Relaxed structures: P-4m2 AlInAs2(100) [zincblende (110)] on P63/mmc K3Bi(10-10)

5 cells of AlInAs2(100) on 2 of K3Bi(10-10), with [001] along [1-210]; the film is strained by +4.9% and +3.9% in the plane and −2.5% along its normal. The learned potential PET-MAD placed the film on the substrate, for up to three pairs of terminations. DFT then relaxed up to 6 Å on each side of the interface, with the rest of the substrate held and the rest of the film rigid, and the same atoms of each slab alone.

The interface (30 Al, 60 As, 20 Bi, 30 In and 60 K atoms), relaxed in r2SCAN+rVV10:
200
Lattice="6.1286 0 0 0 21.7129 0 0 0 64" pbc="T T F"
K 3.069 8.148 6.991
K 3.069 19.004 6.991
K 6.126 0.832 8.722
K 6.127 4.596 8.723
K 6.126 11.689 8.722
K 6.127 15.452 8.723
Bi 0.003 8.142 8.854
Bi 0.003 18.998 8.854
Bi 3.064 2.713 10.35
Bi 3.064 13.57 10.35
K 3.059 6.325 10.552
K 3.061 9.955 10.557
K 3.059 17.181 10.552
K 3.061 20.812 10.557
K 6.127 2.713 12.222
K 6.127 13.569 12.222
K 6.126 8.135 12.357
K 6.126 18.992 12.357
K 3.064 0.899 14.052
K 3.064 4.529 14.052
Bi 3.064 8.142 14.052
K 3.064 11.756 14.052
K 3.064 15.385 14.052
Bi 3.064 18.999 14.052
Bi 0 2.714 15.821
K 0 6.327 15.821
K 0 9.957 15.821
Bi 0 13.571 15.821
K 0 17.184 15.821
K 0 20.814 15.821
K 3.064 2.714 17.59
K 3.064 8.142 17.59
K 3.064 13.571 17.59
K 3.064 18.999 17.59
K 0 0.899 19.36
K 0 4.529 19.36
Bi 0 8.142 19.36
K 0 11.756 19.36
K 0 15.385 19.36
Bi 0 18.999 19.36
Bi 3.064 2.714 21.129
K 3.064 6.327 21.129
K 3.064 9.957 21.129
Bi 3.064 13.571 21.129
K 3.064 17.184 21.129
K 3.064 20.814 21.129
K 0 2.714 22.898
K 0 8.142 22.898
K 0 13.571 22.898
K 0 18.999 22.898
K 3.064 0.899 24.667
K 3.064 4.529 24.667
Bi 3.064 8.142 24.667
K 3.064 11.756 24.667
K 3.064 15.385 24.667
Bi 3.064 18.999 24.667
Bi 0 2.714 26.436
K 0 6.327 26.436
K 0 9.957 26.436
Bi 0 13.571 26.436
K 0 17.184 26.436
K 0 20.814 26.436
K 3.036 18.993 28.108
K 3.082 3.085 28.273
K 3.041 8.131 28.28
K 3.092 13.13 28.296
K 0.017 15.387 29.633
K 0.006 0.85 29.665
Bi 6.078 18.982 29.875
Bi 6.097 8.149 30.118
K 0.074 4.593 30.964
K 0.147 11.681 31.198
K 2.979 17.323 31.519
K 2.969 20.663 31.556
Bi 3.194 2.429 31.731
Bi 3.235 13.864 31.751
K 3.15 9.903 31.942
K 3.022 6.325 31.953
K 6.036 1.519 33.308
K 6.05 14.899 33.291
Al 2.934 1.898 34.528
As 1.546 4.084 34.486
As 1.556 8.19 34.526
As 1.54 12.299 34.498
Al 2.951 14.462 34.53
As 1.818 16.923 34.555
As 1.795 21.169 34.556
Al 2.77 19.05 35.303
Al 2.518 6.098 35.437
Al 2.517 10.284 35.432
As 4.535 1.729 36.536
As 4.54 14.658 36.54
In 0.014 3.884 36.643
In 0.08 16.831 36.588
In 0.071 21.267 36.597
In 6.047 8.193 36.67
In 0.011 12.502 36.653
As 4.517 6.021 36.795
As 4.516 10.364 36.792
As 4.675 19.048 36.784
Al 3.116 1.681 38.66
As 1.716 3.834 38.7
As 1.674 8.194 38.698
As 1.718 12.554 38.703
Al 3.119 14.707 38.66
As 1.725 16.86 38.688
Al 3.09 19.049 38.727
As 1.726 21.239 38.689
Al 3.036 6.022 38.782
Al 3.037 10.366 38.781
As 4.54 1.681 40.736
In 0.014 3.849 40.736
As 4.54 6.024 40.736
In 0.014 8.191 40.736
As 4.54 10.366 40.736
In 0.014 12.534 40.736
As 4.54 14.709 40.736
In 0.014 16.877 40.736
As 4.54 19.051 40.736
In 0.014 21.219 40.736
Al 3.087 1.677 42.756
As 1.734 3.845 42.754
Al 3.087 6.019 42.756
As 1.734 8.188 42.754
Al 3.087 10.362 42.756
As 1.734 12.53 42.754
Al 3.087 14.705 42.756
As 1.734 16.873 42.754
Al 3.087 19.047 42.756
As 1.734 21.216 42.754
As 4.54 1.681 44.774
In 0.014 3.849 44.774
As 4.54 6.024 44.774
In 0.014 8.191 44.774
As 4.54 10.366 44.774
In 0.014 12.534 44.774
As 4.54 14.709 44.774
In 0.014 16.877 44.774
As 4.54 19.051 44.774
In 0.014 21.219 44.774
Al 3.087 1.677 46.793
As 1.734 3.845 46.792
Al 3.087 6.019 46.793
As 1.734 8.188 46.792
Al 3.087 10.362 46.793
As 1.734 12.53 46.792
Al 3.087 14.705 46.793
As 1.734 16.873 46.792
Al 3.087 19.047 46.793
As 1.734 21.216 46.792
As 4.54 1.681 48.812
In 0.014 3.849 48.812
As 4.54 6.024 48.812
In 0.014 8.191 48.812
As 4.54 10.366 48.812
In 0.014 12.534 48.812
As 4.54 14.709 48.812
In 0.014 16.877 48.812
As 4.54 19.051 48.812
In 0.014 21.219 48.812
Al 3.087 1.677 50.831
As 1.734 3.845 50.83
Al 3.087 6.019 50.831
As 1.734 8.188 50.83
Al 3.087 10.362 50.831
As 1.734 12.53 50.83
Al 3.087 14.705 50.831
As 1.734 16.873 50.83
Al 3.087 19.047 50.831
As 1.734 21.216 50.83
In 0.004 3.849 52.826
In 0.004 8.192 52.826
In 0.004 12.535 52.826
In 0.004 16.877 52.826
In 0.004 21.22 52.826
As 4.513 1.679 52.857
As 4.513 6.021 52.857
As 4.513 10.364 52.857
As 4.513 14.706 52.857
As 4.513 19.049 52.857
Al 3.079 1.674 54.928
As 1.734 3.845 54.897
Al 3.079 6.017 54.928
As 1.734 8.188 54.897
Al 3.079 10.359 54.928
As 1.734 12.531 54.897
Al 3.079 14.702 54.928
As 1.734 16.873 54.897
Al 3.079 19.044 54.928
As 1.734 21.216 54.897
In 5.703 3.844 56.387
In 5.703 8.186 56.387
In 5.703 12.529 56.387
In 5.703 16.872 56.387
In 5.703 21.214 56.387
As 4.375 1.67 57.021
As 4.375 6.013 57.021
As 4.375 10.355 57.021
As 4.375 14.698 57.021
As 4.375 19.041 57.021

The strained slab of P-4m2 AlInAs2(100) [zincblende (110)] alone (30 Al, 60 As and 30 In atoms), relaxed in r2SCAN+rVV10:
120
Lattice="6.1286 0 0 0 21.7129 0 0 0 35.84" pbc="T T F"
As 1.598 3.848 6.619
As 1.597 8.19 6.617
As 1.599 12.533 6.619
As 1.597 16.875 6.617
As 1.598 21.218 6.618
Al 2.652 1.676 7.34
Al 2.653 6.019 7.34
Al 2.653 10.36 7.34
Al 2.653 14.704 7.34
Al 2.652 19.046 7.34
In 0.008 3.847 8.758
In 0.008 8.19 8.756
In 0.008 12.532 8.757
In 0.008 16.875 8.757
In 0.008 21.217 8.757
As 4.549 1.676 8.89
As 4.549 6.018 8.89
As 4.55 10.361 8.89
As 4.55 14.703 8.89
As 4.549 19.046 8.89
Al 3.054 1.676 10.907
As 1.678 3.848 10.861
Al 3.054 6.019 10.907
As 1.677 8.19 10.86
Al 3.054 10.361 10.907
As 1.678 12.533 10.861
Al 3.054 14.704 10.907
As 1.677 16.875 10.86
Al 3.054 19.047 10.907
As 1.677 21.218 10.86
As 4.513 1.676 12.91
In 6.116 3.844 12.909
As 4.513 6.018 12.91
In 6.116 8.186 12.909
As 4.513 10.361 12.91
In 6.116 12.529 12.909
As 4.513 14.704 12.91
In 6.116 16.872 12.909
As 4.513 19.046 12.91
In 6.116 21.214 12.909
Al 3.061 1.672 14.929
As 1.708 3.84 14.928
Al 3.061 6.014 14.929
As 1.708 8.183 14.928
Al 3.061 10.357 14.929
As 1.708 12.525 14.928
Al 3.061 14.7 14.929
As 1.708 16.868 14.928
Al 3.061 19.042 14.929
As 1.708 21.211 14.928
As 4.513 1.676 16.948
In 6.116 3.844 16.947
As 4.513 6.018 16.948
In 6.116 8.186 16.947
As 4.513 10.361 16.948
In 6.116 12.529 16.947
As 4.513 14.704 16.948
In 6.116 16.872 16.947
As 4.513 19.046 16.948
In 6.116 21.214 16.947
Al 3.061 1.672 18.967
As 1.708 3.84 18.965
Al 3.061 6.014 18.967
As 1.708 8.183 18.965
Al 3.061 10.357 18.967
As 1.708 12.525 18.965
Al 3.061 14.7 18.967
As 1.708 16.868 18.965
Al 3.061 19.042 18.967
As 1.708 21.211 18.965
As 4.513 1.676 20.986
In 6.116 3.844 20.985
As 4.513 6.018 20.986
In 6.116 8.186 20.985
As 4.513 10.361 20.986
In 6.116 12.529 20.985
As 4.513 14.704 20.986
In 6.116 16.872 20.985
As 4.513 19.046 20.986
In 6.116 21.214 20.985
Al 3.061 1.672 23.005
As 1.708 3.84 23.003
Al 3.061 6.014 23.005
As 1.708 8.183 23.003
Al 3.061 10.357 23.005
As 1.708 12.525 23.003
Al 3.061 14.7 23.005
As 1.708 16.868 23.003
Al 3.061 19.042 23.005
As 1.708 21.211 23.003
As 4.486 1.673 25.03
In 6.106 3.844 25
As 4.486 6.016 25.03
In 6.106 8.187 25
As 4.486 10.359 25.03
In 6.106 12.53 25
As 4.486 14.701 25.03
In 6.106 16.872 25
As 4.486 19.044 25.03
In 6.106 21.215 25
Al 3.053 1.669 27.102
As 1.708 3.84 27.071
Al 3.053 6.011 27.102
As 1.708 8.183 27.071
Al 3.053 10.354 27.102
As 1.708 12.525 27.071
Al 3.053 14.697 27.102
As 1.708 16.868 27.071
Al 3.053 19.039 27.102
As 1.708 21.211 27.071
In 5.677 3.839 28.56
In 5.677 8.181 28.56
In 5.677 12.524 28.56
In 5.677 16.866 28.56
In 5.677 21.209 28.56
As 4.348 1.665 29.194
As 4.348 6.008 29.194
As 4.348 10.35 29.194
As 4.348 14.693 29.194
As 4.348 19.035 29.194

The interface (30 Al, 60 As, 20 Bi, 30 In and 60 K atoms), relaxed in r2SCAN+rVV10:
200
Lattice="6.1286 0 0 0 21.7129 0 0 0 64" pbc="T T F"
K 3.069 8.148 6.854
K 3.069 19.004 6.854
K 6.126 0.832 8.586
K 6.127 4.596 8.587
K 6.126 11.689 8.586
K 6.127 15.452 8.587
Bi 0.003 8.142 8.717
Bi 0.003 18.998 8.717
Bi 3.064 2.713 10.213
Bi 3.064 13.57 10.213
K 3.059 6.325 10.416
K 3.061 9.955 10.421
K 3.059 17.181 10.416
K 3.061 20.812 10.421
K 6.127 2.713 12.086
K 6.127 13.569 12.086
K 6.126 8.135 12.22
K 6.126 18.992 12.22
K 3.064 0.899 13.916
K 3.064 4.529 13.916
Bi 3.064 8.142 13.916
K 3.064 11.756 13.916
K 3.064 15.385 13.916
Bi 3.064 18.999 13.916
Bi 0 2.714 15.685
K 0 6.327 15.685
K 0 9.957 15.685
Bi 0 13.571 15.685
K 0 17.184 15.685
K 0 20.814 15.685
K 3.064 2.714 17.454
K 3.064 8.142 17.454
K 3.064 13.571 17.454
K 3.064 18.999 17.454
K 0 0.899 19.223
K 0 4.529 19.223
Bi 0 8.142 19.223
K 0 11.756 19.223
K 0 15.385 19.223
Bi 0 18.999 19.223
Bi 3.064 2.714 20.992
K 3.064 6.327 20.992
K 3.064 9.957 20.992
Bi 3.064 13.571 20.992
K 3.064 17.184 20.992
K 3.064 20.814 20.992
K 0 2.714 22.762
K 0 8.142 22.762
K 0 13.571 22.762
K 0 18.999 22.762
K 3.064 0.899 24.531
K 3.064 4.529 24.531
Bi 3.064 8.142 24.531
K 3.064 11.756 24.531
K 3.064 15.385 24.531
Bi 3.064 18.999 24.531
Bi 0 2.714 26.3
K 0 6.327 26.3
K 0 9.957 26.3
Bi 0 13.571 26.3
K 0 17.184 26.3
K 0 20.814 26.3
K 3.073 18.983 28.04
K 3.074 2.784 28.075
K 3.076 13.474 28.077
K 3.047 8.13 28.179
K 0.102 0.775 29.596
K 0.099 15.486 29.592
Bi 0.006 18.988 29.777
Bi 6.092 8.129 29.915
K 6.007 4.581 30.062
K 6.024 11.676 30.091
Bi 3.402 2.415 31.512
Bi 3.402 13.831 31.514
K 3.075 17.297 31.606
K 3.078 20.665 31.601
K 2.621 6.186 31.929
K 2.644 10.046 31.924
K 0.241 1.67 33.107
K 0.241 14.569 33.11
In 3.291 1.804 34.52
In 3.293 14.428 34.522
As 1.722 3.972 34.73
As 1.808 8.114 34.703
As 1.723 12.259 34.728
As 1.888 16.796 34.682
As 1.885 21.149 34.678
In 3.171 18.974 35.306
In 3.128 5.989 35.463
In 3.126 10.24 35.463
As 5.175 1.632 36.56
As 5.176 14.596 36.561
Al 0.488 16.736 36.692
As 5.318 18.973 36.749
Al 0.49 21.207 36.691
Al 0.456 3.743 36.783
As 5.278 5.943 36.848
Al 0.451 8.114 36.777
As 5.278 10.284 36.846
Al 0.457 12.485 36.782
In 3.545 1.581 38.7
In 3.545 14.648 38.7
As 1.904 3.736 38.811
In 3.464 5.929 38.847
As 1.892 8.114 38.812
In 3.465 10.299 38.847
As 1.905 12.492 38.81
As 1.89 16.782 38.773
In 3.5 18.971 38.775
As 1.891 21.16 38.773
As 5.217 1.598 40.801
Al 0.442 3.772 40.803
As 5.217 5.941 40.801
Al 0.442 8.115 40.803
As 5.217 10.283 40.801
Al 0.442 12.457 40.803
As 5.217 14.626 40.801
Al 0.442 16.8 40.803
As 5.217 18.968 40.801
Al 0.442 21.143 40.803
In 3.497 1.602 42.821
As 1.895 3.776 42.822
In 3.497 5.944 42.821
As 1.895 8.119 42.822
In 3.497 10.287 42.821
As 1.895 12.462 42.822
In 3.497 14.63 42.821
As 1.895 16.804 42.822
In 3.497 18.972 42.821
As 1.895 21.147 42.822
As 5.217 1.598 44.839
Al 0.442 3.772 44.841
As 5.217 5.941 44.839
Al 0.442 8.115 44.841
As 5.217 10.283 44.839
Al 0.442 12.457 44.841
As 5.217 14.626 44.839
Al 0.442 16.8 44.841
As 5.217 18.968 44.839
Al 0.442 21.143 44.841
In 3.497 1.602 46.859
As 1.895 3.776 46.859
In 3.497 5.944 46.859
As 1.895 8.119 46.859
In 3.497 10.287 46.859
As 1.895 12.462 46.859
In 3.497 14.63 46.859
As 1.895 16.804 46.859
In 3.497 18.972 46.859
As 1.895 21.147 46.859
As 5.217 1.598 48.877
Al 0.442 3.772 48.879
As 5.217 5.941 48.877
Al 0.442 8.115 48.879
As 5.217 10.283 48.877
Al 0.442 12.457 48.879
As 5.217 14.626 48.877
Al 0.442 16.8 48.879
As 5.217 18.968 48.877
Al 0.442 21.143 48.879
In 3.497 1.602 50.897
As 1.895 3.776 50.897
In 3.497 5.944 50.897
As 1.895 8.119 50.897
In 3.497 10.287 50.897
As 1.895 12.462 50.897
In 3.497 14.63 50.897
As 1.895 16.804 50.897
In 3.497 18.972 50.897
As 1.895 21.147 50.897
As 5.193 1.607 52.938
Al 0.429 3.779 52.897
As 5.193 5.95 52.938
Al 0.429 8.121 52.897
As 5.193 10.292 52.938
Al 0.429 12.464 52.897
As 5.193 14.635 52.938
Al 0.429 16.806 52.897
As 5.193 18.977 52.938
Al 0.429 21.149 52.897
As 1.927 3.775 54.9
As 1.927 8.118 54.9
As 1.927 12.46 54.9
As 1.927 16.803 54.9
As 1.927 21.146 54.9
In 3.514 1.603 55.032
In 3.514 5.946 55.032
In 3.514 10.289 55.032
In 3.514 14.631 55.032
In 3.514 18.974 55.032
Al 0.058 3.78 56.471
Al 0.058 8.123 56.471
Al 0.058 12.466 56.471
Al 0.058 16.808 56.471
Al 0.058 21.151 56.471
As 5.119 1.604 57.159
As 5.119 5.947 57.159
As 5.119 10.289 57.159
As 5.119 14.632 57.159
As 5.119 18.974 57.159

The strained slab of P-4m2 AlInAs2(100) [zincblende (110)] alone (30 Al, 60 As and 30 In atoms), relaxed in r2SCAN+rVV10:
120
Lattice="6.1286 0 0 0 21.7129 0 0 0 35.84" pbc="T T F"
As 1.738 3.763 6.646
As 1.738 8.105 6.646
As 1.738 12.447 6.646
As 1.738 16.789 6.646
As 1.738 21.133 6.645
In 3.067 1.594 7.28
In 3.068 5.936 7.279
In 3.068 10.278 7.279
In 3.067 14.62 7.279
In 3.066 18.963 7.281
Al 0.444 3.766 8.74
Al 0.444 8.109 8.74
Al 0.444 12.451 8.74
Al 0.444 16.794 8.74
Al 0.444 21.137 8.74
As 5.227 1.595 8.769
As 5.227 5.938 8.768
As 5.227 10.28 8.768
As 5.227 14.623 8.768
As 5.227 18.965 8.769
In 3.497 1.599 10.841
As 1.877 3.771 10.811
In 3.497 5.942 10.84
As 1.877 8.113 10.811
In 3.497 10.284 10.84
As 1.877 12.456 10.811
In 3.497 14.627 10.84
As 1.877 16.799 10.811
In 3.497 18.97 10.841
As 1.877 21.141 10.811
As 5.226 1.595 12.837
Al 0.451 3.769 12.839
As 5.226 5.938 12.837
Al 0.451 8.112 12.839
As 5.226 10.28 12.837
Al 0.451 12.454 12.839
As 5.226 14.623 12.837
Al 0.451 16.797 12.839
As 5.226 18.965 12.837
Al 0.451 21.139 12.839
In 3.506 1.599 14.857
As 1.904 3.773 14.857
In 3.506 5.941 14.857
As 1.904 8.116 14.857
In 3.506 10.284 14.857
As 1.904 12.458 14.857
In 3.506 14.626 14.857
As 1.904 16.801 14.857
In 3.506 18.969 14.857
As 1.904 21.143 14.857
As 5.226 1.595 16.875
Al 0.451 3.769 16.877
As 5.226 5.938 16.875
Al 0.451 8.112 16.877
As 5.226 10.28 16.875
Al 0.451 12.454 16.877
As 5.226 14.623 16.875
Al 0.451 16.797 16.877
As 5.226 18.965 16.875
Al 0.451 21.139 16.877
In 3.506 1.599 18.895
As 1.904 3.773 18.895
In 3.506 5.941 18.895
As 1.904 8.116 18.895
In 3.506 10.284 18.895
As 1.904 12.458 18.895
In 3.506 14.626 18.895
As 1.904 16.801 18.895
In 3.506 18.969 18.895
As 1.904 21.143 18.895
As 5.226 1.595 20.913
Al 0.451 3.769 20.914
As 5.226 5.938 20.913
Al 0.451 8.112 20.914
As 5.226 10.28 20.913
Al 0.451 12.454 20.914
As 5.226 14.623 20.913
Al 0.451 16.797 20.914
As 5.226 18.965 20.913
Al 0.451 21.139 20.914
In 3.506 1.599 22.932
As 1.904 3.773 22.933
In 3.506 5.941 22.932
As 1.904 8.116 22.933
In 3.506 10.284 22.932
As 1.904 12.458 22.933
In 3.506 14.626 22.932
As 1.904 16.801 22.933
In 3.506 18.969 22.932
As 1.904 21.143 22.933
Al 0.438 3.775 24.933
Al 0.438 8.118 24.933
Al 0.438 12.46 24.933
Al 0.438 16.803 24.933
Al 0.438 21.146 24.933
As 5.202 1.604 24.973
As 5.202 5.946 24.973
As 5.202 10.289 24.973
As 5.202 14.632 24.973
As 5.202 18.974 24.973
As 1.936 3.772 26.936
As 1.936 8.115 26.936
As 1.936 12.457 26.936
As 1.936 16.8 26.936
As 1.936 21.142 26.936
In 3.523 1.6 27.067
In 3.523 5.943 27.067
In 3.523 10.285 27.067
In 3.523 14.628 27.067
In 3.523 18.97 27.067
Al 0.067 3.777 28.507
Al 0.067 8.12 28.507
Al 0.067 12.462 28.507
Al 0.067 16.805 28.507
Al 0.067 21.147 28.507
As 5.128 1.601 29.195
As 5.128 5.943 29.195
As 5.128 10.286 29.195
As 5.128 14.628 29.195
As 5.128 18.971 29.195
